Relaxed point defects in MgZn2Te3 (Cc)

Each is one defect in a periodic cell, named by the atoms that it adds and removes. Nearby atoms may have rearranged, and its site needn't be the most stable one. Unless it was free, the lattice is the bulk crystal's, which may come from another functional.

Sb in place of one Mg atom (Mg7SbTe24Zn16, charge +1), loosely relaxed in r2SCAN+rVV10:
48
Lattice="-6.297 6.5934 7.1425 -6.297 -6.5934 7.1425 8.8901 6.5934 7.1543" pbc="T T T"
Mg -1.255 -1.108 3.633
Zn -1.258 3.341 3.658
Te -2.564 1.195 4.396
Te 1.238 3.203 4.493
Zn -6.269 -1.067 7.123
Mg -2.538 1.128 7.148
Zn -6.257 3.229 7.114
Zn 1.302 3.238 7.144
Zn -2.416 5.438 7.142
Zn 4.983 5.52 7.111
Sb -6.263 -5.438 7.173
Te -3.795 -1.202 7.964
Te 0.079 1.094 8.046
Te 7.472 5.29 8.012
Te 0.055 5.387 7.977
Te -3.81 3.411 8.068
Te 3.784 3.383 8.069
Mg -3.773 -1.119 10.717
Zn -7.524 1.112 10.721
Zn -0.065 1.105 10.676
Zn -3.774 3.346 10.721
Zn 3.863 3.401 10.71
Mg 0.034 5.484 10.727
Zn 3.833 7.696 10.734
Zn -3.715 7.695 10.8
Te 2.51 1.194 11.369
Te -5.038 1.195 11.543
Te -1.158 -1.083 11.635
Te -8.861 3.201 11.635
Te -1.286 3.222 11.63
Te -4.935 5.522 11.649
Te 2.644 5.52 11.649
Te -1.216 7.796 11.579
Te 2.524 9.802 11.638
Te -8.722 -1.054 11.654
Mg -5.029 1.134 14.294
Zn -8.729 3.312 14.272
Zn -1.332 3.262 14.258
Zn -5.002 5.529 14.298
Mg -1.164 7.729 14.323
Te -2.504 5.444 15.116
Te -2.422 1.092 15.232
Te -6.275 3.421 15.222
Te 1.446 7.684 15.235
Te -9.703 1.081 15.302
Te 1.125 3.545 15.279
Zn -6.259 3.344 17.869
Mg -2.424 5.425 17.861

Sb in place of one Mg atom (Mg7SbTe24Zn16, charge -1), loosely relaxed in r2SCAN+rVV10:
48
Lattice="-6.297 6.5934 7.1425 -6.297 -6.5934 7.1425 8.8901 6.5934 7.1543" pbc="T T T"
Mg -1.3 -1.149 3.469
Zn -1.371 3.345 3.633
Te -2.57 1.157 4.401
Te 1.173 3.203 4.474
Zn -5.669 -2.121 6.711
Sb -5.979 -4.672 7.031
Mg -2.579 1.235 7.141
Zn 1.315 3.233 7.13
Zn -2.477 5.469 7.203
Zn 5.127 5.466 7.169
Te 3.821 3.325 7.94
Te 7.569 5.482 7.915
Te -3.631 -1.156 7.998
Te 0.031 5.359 8.005
Te 0.031 1.132 8.056
Te -3.896 3.454 8.092
Zn -7.581 1.133 10.628
Zn 3.854 3.366 10.559
Mg -3.797 -1.119 10.742
Zn -0.046 1.112 10.705
Zn -3.789 3.362 10.735
Zn 3.829 7.732 10.726
Mg 0.023 5.462 10.762
Zn -3.718 7.707 10.804
Te 2.515 1.221 11.343
Te 2.672 5.5 11.54
Te -1.173 -1.075 11.64
Te -5.074 1.203 11.552
Te -8.88 3.207 11.645
Te -4.988 5.545 11.642
Te -1.203 7.795 11.599
Te -8.759 -1.022 11.726
Te -1.313 3.216 11.675
Te 2.528 9.795 11.714
Mg -5.031 1.081 14.294
Zn -1.399 3.221 14.334
Zn -8.575 3.343 14.308
Zn -5.006 5.598 14.29
Mg -0.995 7.682 14.366
Zn 2.402 9.851 14.436
Te -2.543 5.491 15.13
Te -2.45 1.016 15.228
Te -6.136 3.421 15.239
Te 1.585 7.548 15.21
Te -9.627 1.156 15.333
Te 0.914 3.82 15.377
Zn -6.225 3.364 17.89
Mg -2.459 5.43 17.9

Sb in place of one Mg atom (Mg7SbTe24Zn16, charge -3), loosely relaxed in r2SCAN+rVV10:
48
Lattice="-6.297 6.5934 7.1425 -6.297 -6.5934 7.1425 8.8901 6.5934 7.1543" pbc="T T T"
Mg -1.305 -1.171 3.535
Te -2.557 1.181 4.351
Te 1.161 3.134 4.381
Zn -3.624 -3.738 6.896
Mg -2.6 1.064 7.098
Zn 1.318 3.155 7.05
Zn 5.004 5.487 7.12
Zn -6.308 3.347 7.22
Zn -2.686 5.671 7.192
Te -3.851 -1.287 7.903
Te 0.083 5.279 7.879
Te 7.468 5.43 7.936
Te 0.017 1.075 7.995
Te 3.756 3.334 8.02
Te -3.784 3.388 8.094
Te -2.331 7.9 8.619
Zn -4.598 7.594 10.04
Zn -7.636 -3.191 10.585
Zn -0.074 1.136 10.645
Mg -3.784 -1.204 10.665
Zn -3.783 3.346 10.741
Zn 3.696 3.26 10.657
Mg 0.026 5.568 10.661
Zn 3.818 7.692 10.718
Zn -7.514 1.097 10.799
Te -1.184 -1.093 11.604
Te -5.002 1.152 11.606
Te 2.335 1.231 11.567
Te -8.966 3.164 11.588
Te -1.302 3.286 11.63
Te 2.64 5.502 11.638
Te -8.755 -1.053 11.662
Te -4.983 5.514 11.653
Te 2.68 9.876 11.716
Te -1.001 7.862 11.754
Zn -1.219 3.303 14.318
Zn 2.492 5.405 14.324
Zn -4.825 5.588 14.345
Mg -5.079 1.162 14.395
Mg -0.974 7.788 14.412
Sb -11.346 0.725 14.619
Te 1.23 3.267 15.133
Te -2.431 1.1 15.207
Te -2.357 5.53 15.161
Te -6.084 3.556 15.266
Te 1.576 7.682 15.321
Zn -6.073 3.356 17.894
Mg -2.504 5.65 17.922

Sb in place of one Mg atom (Mg7SbTe24Zn16, charge -2, atomic moments summing to 0.5 μB), relaxed in r2SCAN+rVV10:
48
Lattice="-6.297 6.5934 7.1425 -6.297 -6.5934 7.1425 8.8901 6.5934 7.1543" pbc="T T T"
Mg -1.31 -1.185 3.513
Te -2.542 1.171 4.347
Te 1.192 3.181 4.453
Zn -3.451 -3.646 6.902
Zn -6.295 -1.074 7.15
Mg -2.549 1.092 7.093
Zn 1.395 3.112 7.094
Zn -2.311 5.364 7.131
Zn 5.055 5.459 7.108
Sb -5.517 -5.099 7.77
Te -3.789 -1.236 7.946
Te 7.519 5.446 7.921
Te 0.049 1.065 8.01
Te 3.821 3.323 8.044
Te -3.797 3.389 8.048
Te 0.227 5.269 7.962
Te -2.524 7.608 8.403
Zn -4.54 7.609 10.178
Zn -7.603 -3.21 10.695
Mg -3.766 -1.164 10.706
Zn -0.024 1.095 10.658
Zn 3.699 3.241 10.671
Zn -3.787 3.356 10.698
Mg 0.017 5.589 10.743
Zn 3.832 7.681 10.719
Zn -7.516 1.088 10.788
Te -1.164 -1.108 11.606
Te -5.012 1.173 11.589
Te 2.386 1.195 11.583
Te -8.966 3.155 11.576
Te -1.295 3.25 11.583
Te -5.004 5.489 11.647
Te 2.654 5.496 11.643
Te -8.781 -1.063 11.653
Te -1.171 7.853 11.696
Te 2.611 9.828 11.66
Zn -1.3 3.23 14.23
Zn 2.574 9.949 14.306
Mg -5.052 1.183 14.373
Zn -4.891 5.523 14.351
Mg -1.001 7.733 14.358
Te -2.389 5.461 15.123
Te -2.411 1.058 15.206
Te -6.212 3.505 15.224
Te 1.157 3.477 15.203
Te 1.556 7.719 15.306
Zn -6.161 3.295 17.849
Mg -2.537 5.581 17.879

Sb in place of one Mg atom (Mg7SbTe24Zn16, atomic moments summing to 0.5 μB), loosely relaxed in r2SCAN+rVV10:
48
Lattice="-6.297 6.5934 7.1425 -6.297 -6.5934 7.1425 8.8901 6.5934 7.1543" pbc="T T T"
Mg -1.277 -1.139 3.48
Zn -1.307 3.313 3.674
Te -2.579 1.142 4.401
Te 1.211 3.168 4.497
Sb -5.865 -4.738 6.887
Mg -2.586 1.084 7.148
Zn 1.337 3.215 7.149
Zn -6.325 -1.058 7.177
Zn -2.423 5.379 7.172
Zn 5.168 5.502 7.162
Te 7.659 5.59 7.898
Te -3.819 -1.25 7.989
Te 0.036 1.095 8.028
Te 3.826 3.398 8.031
Te 0.064 5.349 7.993
Te -3.843 3.368 8.074
Mg -3.79 -1.147 10.741
Zn -7.552 1.114 10.74
Zn -0.092 1.062 10.664
Zn -3.783 3.34 10.722
Zn 3.828 3.331 10.673
Mg 0.036 5.451 10.746
Zn 3.811 7.66 10.737
Zn -3.726 7.649 10.83
Te 2.484 1.126 11.244
Te -1.179 -1.109 11.647
Te -5.05 1.18 11.556
Te -8.884 3.204 11.644
Te -1.299 3.192 11.638
Te -1.211 7.766 11.601
Te -8.74 -1.066 11.688
Te -4.981 5.494 11.657
Te 2.643 5.47 11.678
Te 2.514 9.762 11.67
Mg -5.031 1.104 14.308
Zn -1.385 3.232 14.277
Zn -8.718 3.261 14.302
Zn -5.026 5.535 14.304
Mg -1.154 7.713 14.347
Zn 2.536 9.965 14.33
Te -2.535 5.441 15.11
Te -2.43 1.036 15.232
Te -6.252 3.407 15.231
Te 1.023 3.614 15.34
Te 1.442 7.745 15.257
Te -9.634 1.02 15.358
Zn -6.258 3.334 17.877
Mg -2.434 5.37 17.864

Sb in place of one Mg atom (Mg15SbTe48Zn32, charge +2, atomic moments summing to 0.7 μB), relaxed in r2SCAN+rVV10:
96
Lattice="5.0005 0 -14.2909 -15.1871 0 -0.0118 -7.5936 13.1869 -0.0059" pbc="T T T"
Sb -10.175 1.127 -14.266
Te -7.663 5.409 -13.467
Te -0.079 5.408 -13.462
Te -3.939 11.878 -13.458
Te -11.46 11.995 -13.477
Te 0.012 1.083 -13.354
Te -3.884 3.401 -13.363
Te -11.56 3.515 -13.362
Te -11.366 7.675 -13.364
Te -3.778 7.678 -13.354
Te -15.278 9.978 -13.372
Te -7.698 9.986 -13.366
Te -7.417 1.079 -13.329
Zn -0.06 1.084 -10.701
Zn -3.838 3.352 -10.706
Mg -7.628 5.484 -10.702
Mg -0.061 5.459 -10.698
Zn -11.42 7.681 -10.71
Zn -3.829 7.685 -10.701
Zn -15.213 9.915 -10.714
Zn -7.643 9.936 -10.708
Mg -11.439 12.045 -10.714
Zn -7.645 1.089 -10.624
Zn -11.426 3.328 -10.64
Mg -3.839 12.063 -10.634
Te -5.123 1.19 -9.908
Te 2.452 1.188 -9.902
Te -8.925 7.785 -9.905
Te -1.331 7.783 -9.9
Te -8.939 3.209 -9.798
Te -1.358 3.188 -9.786
Te -12.622 5.503 -9.798
Te -5.017 5.512 -9.788
Te -12.738 9.781 -9.808
Te -5.156 9.79 -9.801
Te -16.403 12.085 -9.799
Te -8.825 12.099 -9.786
Mg -16.49 7.722 -7.156
Zn -12.686 9.846 -7.161
Mg -12.682 1.127 -7.141
Mg -5.106 1.129 -7.131
Zn -8.891 3.257 -7.131
Zn -1.304 3.267 -7.136
Zn -12.677 5.504 -7.136
Zn -5.092 5.504 -7.142
Mg -8.894 7.72 -7.148
Zn -5.086 9.848 -7.139
Zn -16.475 12.086 -7.14
Zn -8.892 12.082 -7.141
Te -10.179 5.405 -6.339
Te -2.59 5.409 -6.338
Te -13.972 11.996 -6.349
Te -6.388 12.008 -6.333
Te -10.07 1.08 -6.234
Te -2.466 1.084 -6.209
Te -14.003 3.387 -6.229
Te -6.405 3.4 -6.239
Te -13.872 7.676 -6.244
Te -6.278 7.681 -6.236
Te -17.794 9.99 -6.247
Te -10.206 9.986 -6.244
Zn -10.114 1.084 -3.6
Zn -2.66 1.087 -3.584
Zn -6.374 3.34 -3.6
Zn -13.877 3.438 -3.597
Mg -10.134 5.485 -3.591
Mg -2.562 5.489 -3.596
Zn -13.92 7.717 -3.615
Zn -6.327 7.662 -3.606
Zn -17.724 9.92 -3.61
Zn -10.143 9.914 -3.614
Mg -6.307 11.981 -3.592
Mg -13.965 12.057 -3.6
Te -7.628 1.188 -2.763
Te -0.054 1.202 -2.825
Te -11.433 7.784 -2.768
Te -3.84 7.791 -2.763
Te -11.43 3.19 -2.675
Te -3.872 3.217 -2.676
Te -15.129 5.536 -2.678
Te -7.526 5.51 -2.652
Te -15.25 9.792 -2.671
Te -7.66 9.77 -2.678
Te -18.904 12.103 -2.676
Te -11.334 12.08 -2.667
Zn -3.898 3.24 -0.058
Zn -11.332 3.338 -0.058
Zn -15.11 5.589 -0.063
Zn -7.511 9.748 -0.061
Zn -18.929 11.995 -0.065
Zn -11.488 12.105 -0.054
Mg -7.608 1.129 -0.018
Zn -7.585 5.51 -0.015
Mg -18.975 7.709 -0.033
Mg -11.385 7.734 -0.023
Zn -15.179 9.841 -0.034

Sb in place of one Mg atom (Mg7SbTe24Zn16, charge +3), relaxed in HSE06:
48
Lattice="-6.297 6.5934 7.1425 -6.297 -6.5934 7.1425 8.8901 6.5934 7.1543" pbc="T T T"
Mg -1.224 -1.095 3.688
Zn -1.219 3.286 3.705
Te -2.55 1.173 4.421
Te 1.254 3.236 4.53
Zn -2.465 -3.21 7.06
Zn -6.17 -0.977 7.064
Zn -6.166 3.125 7.053
Zn -2.474 5.361 7.051
Zn 4.987 5.519 7.127
Sb -6.298 -5.468 7.165
Mg -2.398 1.125 7.179
Zn 1.29 3.288 7.187
Te -3.752 -1.15 7.985
Te -0.024 5.443 7.954
Te 7.623 5.367 7.976
Te 0.203 1.078 8.141
Te -3.776 3.353 8.076
Te 3.803 3.364 8.095
Mg -3.752 -1.109 10.734
Zn -7.493 1.085 10.698
Zn -3.761 3.323 10.731
Zn 3.908 3.46 10.725
Mg 0.019 5.477 10.688
Zn 3.853 7.691 10.731
Zn -0.117 1.082 10.753
Zn -3.817 7.686 10.855
Te -5.028 1.182 11.534
Te -1.281 7.767 11.474
Te -8.723 -1.084 11.571
Te 2.541 1.189 11.557
Te -8.829 3.191 11.582
Te -1.268 3.238 11.636
Te 2.622 5.532 11.62
Te 2.499 9.772 11.611
Te -1.15 -1.127 11.664
Te -4.932 5.481 11.671
Zn -1.317 3.231 14.247
Mg -1.235 7.714 14.218
Mg -5.003 1.124 14.271
Zn -4.987 5.465 14.319
Te -2.467 5.422 15.136
Te -9.967 1.083 15.207
Te -2.401 1.082 15.239
Te -6.327 3.36 15.196
Te 1.301 3.43 15.216
Te 1.362 7.674 15.203
Zn -6.284 3.317 17.832
Mg -2.423 5.358 17.866

Sb in place of one Mg atom (Mg7SbTe24Zn16, charge +2, atomic moments summing to 0.7 μB), loosely relaxed in HSE06:
48
Lattice="-6.297 6.5934 7.1425 -6.297 -6.5934 7.1425 8.8901 6.5934 7.1543" pbc="T T T"
Mg -1.238 -1.109 3.638
Zn -1.24 3.306 3.645
Te -2.551 1.174 4.391
Te 1.245 3.22 4.491
Zn -6.216 -1.035 7.079
Mg -2.458 1.119 7.145
Zn -6.213 3.177 7.07
Zn -2.46 5.403 7.08
Zn 5.004 5.508 7.105
Sb -6.287 -5.474 7.156
Zn 1.295 3.259 7.151
Te -3.767 -1.177 7.96
Te 7.557 5.322 7.977
Te 0.011 5.414 7.951
Te 0.145 1.075 8.084
Te -3.789 3.369 8.053
Te 3.798 3.364 8.066
Mg -3.759 -1.117 10.709
Zn -7.509 1.088 10.693
Zn -0.068 1.089 10.711
Zn -3.762 3.328 10.707
Zn 3.888 3.416 10.707
Mg 0.031 5.474 10.691
Zn 3.845 7.689 10.712
Zn -3.774 7.686 10.804
Te -5.03 1.18 11.524
Te 2.539 1.182 11.483
Te -1.249 7.77 11.509
Te -8.73 -1.08 11.595
Te -1.153 -1.109 11.63
Te -8.84 3.192 11.593
Te -1.27 3.227 11.613
Te -4.936 5.493 11.639
Te 2.636 5.518 11.616
Te 2.517 9.787 11.609
Zn -1.298 3.236 14.236
Zn -8.753 3.333 14.225
Mg -5.006 1.119 14.265
Zn -4.992 5.481 14.29
Mg -1.201 7.711 14.251
Te -2.479 5.42 15.11
Te -9.861 1.077 15.228
Te -2.404 1.08 15.214
Te -6.299 3.373 15.192
Te 1.237 3.461 15.215
Te 1.4 7.671 15.199
Zn -6.269 3.325 17.836
Mg -2.426 5.392 17.847

Sb in place of one Mg atom (Mg7SbTe24Zn16, charge +1), relaxed in HSE06:
48
Lattice="-6.297 6.5934 7.1425 -6.297 -6.5934 7.1425 8.8901 6.5934 7.1543" pbc="T T T"
Mg -1.255 -1.104 3.632
Zn -1.259 3.335 3.647
Te -2.564 1.186 4.403
Te 1.242 3.214 4.491
Zn -6.269 -1.069 7.128
Mg -2.534 1.125 7.147
Zn -6.259 3.24 7.116
Zn 1.302 3.242 7.147
Zn -2.426 5.443 7.141
Zn 4.984 5.518 7.112
Sb -6.258 -5.45 7.163
Te -3.789 -1.192 7.972
Te 7.487 5.329 8.011
Te 0.053 5.395 7.982
Te 0.072 1.094 8.053
Te -3.804 3.401 8.066
Te 3.792 3.374 8.072
Mg -3.773 -1.114 10.718
Zn -7.523 1.11 10.728
Zn -0.064 1.107 10.685
Zn -3.775 3.346 10.719
Zn 3.864 3.396 10.716
Mg 0.034 5.485 10.723
Zn 3.827 7.698 10.734
Zn -3.72 7.695 10.799
Te 2.511 1.187 11.403
Te -8.731 -1.062 11.648
Te -1.167 -1.085 11.631
Te -5.033 1.189 11.552
Te -8.852 3.212 11.631
Te -1.284 3.235 11.624
Te -4.944 5.521 11.646
Te 2.637 5.518 11.648
Te -1.214 7.786 11.58
Te 2.528 9.815 11.636
Mg -5.027 1.131 14.293
Zn -8.732 3.313 14.274
Zn -1.326 3.263 14.255
Zn -5.002 5.527 14.297
Mg -1.161 7.727 14.318
Te -2.497 5.449 15.122
Te -2.432 1.093 15.229
Te -6.27 3.412 15.216
Te 1.438 7.688 15.237
Te -9.737 1.083 15.294
Te 1.152 3.498 15.258
Zn -6.26 3.343 17.863
Mg -2.426 5.432 17.862

Sb in place of one Mg atom (Mg7SbTe24Zn16, atomic moments summing to 0.5 μB), relaxed in HSE06:
48
Lattice="-6.297 6.5934 7.1425 -6.297 -6.5934 7.1425 8.8901 6.5934 7.1543" pbc="T T T"
Mg -1.277 -1.138 3.472
Zn -1.304 3.307 3.667
Te -2.578 1.132 4.402
Te 1.217 3.182 4.492
Sb -5.876 -4.761 6.887
Mg -2.584 1.081 7.143
Zn 1.334 3.224 7.147
Zn -2.428 5.383 7.176
Zn 5.175 5.505 7.166
Te 7.673 5.614 7.899
Te -3.82 -1.239 7.993
Te 0.032 1.095 8.028
Te 3.827 3.395 8.031
Te 0.065 5.361 8
Te -3.837 3.358 8.072
Mg -3.787 -1.142 10.74
Zn -7.555 1.112 10.743
Zn -0.09 1.064 10.668
Zn -3.783 3.333 10.724
Zn 3.837 3.329 10.675
Mg 0.038 5.456 10.745
Zn 3.805 7.663 10.739
Zn -3.729 7.65 10.83
Te 2.49 1.125 11.274
Te -1.183 -1.111 11.648
Te -5.051 1.169 11.563
Te -8.875 3.215 11.644
Te -1.294 3.203 11.635
Te -4.989 5.49 11.648
Te -1.211 7.759 11.604
Te -8.747 -1.073 11.685
Te 2.637 5.468 11.672
Te 2.518 9.774 11.673
Mg -5.026 1.101 14.307
Zn -1.372 3.234 14.277
Zn -8.729 3.262 14.303
Zn -5.026 5.529 14.299
Zn 2.562 5.536 14.325
Mg -1.156 7.711 14.345
Zn 2.533 9.976 14.338
Te -2.527 5.443 15.119
Te -2.434 1.039 15.232
Te -6.256 3.396 15.225
Te 1.053 3.582 15.323
Te 1.435 7.744 15.256
Te -9.675 1.024 15.35
Zn -6.256 3.33 17.875
Mg -2.437 5.375 17.866

Sb in place of one Mg atom (Mg7SbTe24Zn16, charge -1), relaxed in HSE06:
48
Lattice="-6.297 6.5934 7.1425 -6.297 -6.5934 7.1425 8.8901 6.5934 7.1543" pbc="T T T"
Mg -1.301 -1.151 3.466
Zn -1.365 3.341 3.628
Te -2.568 1.147 4.408
Te 1.181 3.217 4.473
Zn -5.662 -2.119 6.711
Sb -5.986 -4.689 7.026
Mg -2.577 1.232 7.139
Zn 1.308 3.237 7.131
Zn -2.486 5.475 7.196
Zn 5.13 5.46 7.167
Te 3.819 3.313 7.938
Te 7.577 5.5 7.922
Te -3.631 -1.148 8.007
Te 0.028 5.369 8.01
Te 0.024 1.131 8.06
Te -3.895 3.444 8.087
Zn -7.583 1.138 10.62
Zn 3.862 3.366 10.558
Mg -3.797 -1.112 10.746
Zn -0.048 1.11 10.713
Zn -3.793 3.358 10.731
Zn 3.826 7.744 10.727
Mg 0.022 5.464 10.762
Zn -3.721 7.708 10.801
Te 2.519 1.226 11.366
Te 2.669 5.501 11.537
Te -1.179 -1.085 11.636
Te -5.077 1.195 11.556
Te -8.875 3.217 11.649
Te -4.995 5.544 11.636
Te -1.203 7.784 11.609
Te -8.761 -1.025 11.71
Te -1.312 3.226 11.673
Te 2.531 9.812 11.72
Mg -5.03 1.08 14.291
Zn -1.391 3.227 14.336
Zn -8.578 3.347 14.311
Zn -5.002 5.6 14.288
Mg -0.989 7.676 14.369
Zn 2.393 9.849 14.446
Te -2.531 5.494 15.141
Te -2.457 1.017 15.224
Te -6.133 3.417 15.233
Te 1.587 7.516 15.202
Te -9.655 1.166 15.324
Te 0.937 3.815 15.368
Zn -6.223 3.352 17.887
Mg -2.46 5.44 17.904

Sb in place of one Mg atom (Mg7SbTe24Zn16, charge -2, atomic moments summing to 0.5 μB), loosely relaxed in HSE06:
48
Lattice="-6.297 6.5934 7.1425 -6.297 -6.5934 7.1425 8.8901 6.5934 7.1543" pbc="T T T"
Mg -1.315 -1.185 3.505
Te -2.537 1.168 4.344
Te 1.192 3.195 4.454
Zn -3.444 -3.639 6.904
Mg -2.552 1.087 7.083
Zn 1.385 3.123 7.103
Zn -2.327 5.374 7.139
Zn 5.087 5.454 7.108
Zn -6.303 -1.079 7.157
Sb -5.516 -5.081 7.774
Te -3.789 -1.228 7.947
Te 7.556 5.489 7.928
Te 0.039 1.054 8.005
Te 3.83 3.317 8.028
Te -3.799 3.38 8.043
Te 0.208 5.295 7.97
Te -2.521 7.621 8.42
Zn -4.538 7.614 10.187
Zn -7.604 -3.204 10.689
Mg -3.76 -1.161 10.701
Zn 0 1.096 10.665
Zn 3.688 3.222 10.663
Zn -3.778 3.351 10.7
Mg 0.019 5.592 10.743
Zn 3.828 7.685 10.718
Zn -7.521 1.086 10.799
Te -1.159 -1.109 11.596
Te -5.008 1.166 11.595
Te 2.404 1.179 11.63
Te -8.977 3.162 11.57
Te -1.282 3.256 11.587
Te -5.017 5.484 11.642
Te 2.657 5.485 11.644
Te -8.795 -1.065 11.659
Te -1.203 7.839 11.663
Te 2.618 9.843 11.66
Zn -1.284 3.232 14.24
Mg -0.994 7.733 14.326
Zn 2.561 9.964 14.309
Mg -5.053 1.188 14.374
Zn -4.902 5.498 14.358
Te -2.383 5.471 15.119
Te -2.409 1.049 15.198
Te 1.193 3.435 15.194
Te -6.26 3.48 15.221
Te 1.549 7.724 15.314
Zn -6.167 3.282 17.843
Mg -2.539 5.587 17.878

Sb in place of one Mg atom (Mg7SbTe24Zn16, charge -3), loosely relaxed in HSE06:
48
Lattice="-6.297 6.5934 7.1425 -6.297 -6.5934 7.1425 8.8901 6.5934 7.1543" pbc="T T T"
Mg -1.312 -1.173 3.526
Te -2.547 1.179 4.353
Te 1.158 3.147 4.38
Zn -3.607 -3.728 6.903
Mg -2.603 1.062 7.089
Zn 1.31 3.162 7.056
Zn 5.031 5.485 7.121
Zn -6.317 3.36 7.218
Zn -2.705 5.671 7.196
Te -3.86 -1.28 7.908
Te 0.068 5.293 7.888
Te 7.504 5.469 7.939
Te -0.004 1.073 7.99
Te 3.764 3.334 8.006
Te -3.788 3.383 8.084
Te -2.321 7.89 8.63
Zn -4.598 7.602 10.05
Zn -7.637 -3.188 10.58
Mg -3.783 -1.204 10.662
Zn -0.049 1.135 10.651
Zn 3.69 3.242 10.654
Zn -3.786 3.345 10.736
Mg 0.03 5.57 10.66
Zn 3.819 7.691 10.723
Zn -7.518 1.096 10.809
Te -1.185 -1.094 11.595
Te -4.998 1.141 11.612
Te 2.353 1.223 11.624
Te -8.974 3.169 11.587
Te -1.296 3.287 11.628
Te -5 5.512 11.642
Te 2.642 5.488 11.638
Te -8.767 -1.053 11.677
Te -1.029 7.851 11.725
Te 2.691 9.89 11.709
Zn -1.196 3.308 14.324
Zn 2.478 5.404 14.329
Zn -4.845 5.582 14.34
Mg -5.081 1.156 14.395
Mg -0.975 7.787 14.388
Sb -11.336 0.748 14.633
Te 1.281 3.219 15.122
Te -2.43 1.1 15.202
Te -2.366 5.536 15.156
Te -6.111 3.536 15.258
Te 1.566 7.691 15.33
Zn -6.077 3.344 17.887
Mg -2.504 5.66 17.927
